Relaxed crystal structures

HgZn2S3 (Fdd2), relaxed in r2SCAN:
{"group": "Fdd2", "cell": {"a": 7.88, "b": 23.652, "c": 11.056}, "sites": [["Hg", "16b", 0.0033, 0.1707, 0], ["Zn", "8a", 0, 0, 0.4993], ["Zn", "8a", 0, 0, 0.9994], ["Zn", "16b", 0.0003, 0.165, 0.4996], ["S", "16b", 0.0012, 0.2584, 0.1338], ["S", "16b", 0.0161, 0.4207, 0.6224], ["S", "16b", 0.0174, 0.0824, 0.617]]}

MgZn2S3 (Cmc21), relaxed in r2SCAN:
{"group": "Cmc2_1", "cell": {"a": 11.644, "b": 6.723, "c": 6.317}, "sites": [["Mg", "4a", 0, 0.1704, 0], ["Zn", "8b", 0.1686, 0.3349, 0.4986], ["S", "4a", 0, 0.1779, 0.6125], ["S", "8b", 0.1726, 0.3394, 0.1278]]}

Mg2ZnSeS2 (Cmc21), relaxed in r2SCAN:
{"group": "Cmc2_1", "cell": {"a": 11.991, "b": 6.971, "c": 6.532}, "sites": [["Mg", "8b", 0.1706, 0.1625, 0], ["Zn", "4a", 0, 0.3251, 0.4845], ["Se", "4a", 0, 0.3421, 0.8607], ["S", "8b", 0.163, 0.1692, 0.3759]]}

AgZn3InS5 (P1), relaxed in r2SCAN:
{"group": "P1", "cell": {"a": 6.433, "b": 6.788, "c": 10.397, "alpha": 70.84, "beta": 89.95, "gamma": 89.91}, "sites": [["Ag", "1a", 0, 0, 0], ["Ag", "1a", 0.498, 0.5224, 0.6046], ["Zn", "1a", 0.0013, 0.1942, 0.5921], ["Zn", "1a", 0.4951, 0.9396, 0.7926], ["Zn", "1a", 0.4966, 0.3366, 0.0077], ["Zn", "1a", 0.496, 0.1272, 0.4069], ["Zn", "1a", 0.9893, 0.3921, 0.2111], ["Zn", "1a", 0.9945, 0.8012, 0.4052], ["In", "1a", 0.4966, 0.7371, 0.1987], ["In", "1a", 0.9962, 0.603, 0.803], ["S", "1a", 0.3585, 0.8151, 0.3969], ["S", "1a", 0.3602, 0.1768, 0.5982], ["S", "1a", 0.3605, 0.3867, 0.2072], ["S", "1a", 0.3802, 0.6019, 0.8181], ["S", "1a", 0.3932, 0.0177, 0.9891], ["S", "1a", 0.8579, 0.9498, 0.785], ["S", "1a", 0.8591, 0.3456, 0.0143], ["S", "1a", 0.8622, 0.1266, 0.4004], ["S", "1a", 0.8807, 0.7168, 0.2165], ["S", "1a", 0.8926, 0.5239, 0.596]]}

MgZn3S4 (I-42m), relaxed in r2SCAN:
{"group": "I-42m", "cell": {"a": 5.459, "c": 10.91}, "sites": [["Mg", "2a", 0, 0, 0], ["Zn", "2b", 0, 0, 0.5], ["Zn", "4d", 0, 0.5, 0.25], ["S", "8i", 0.2577, 0.2577, 0.1282]]}
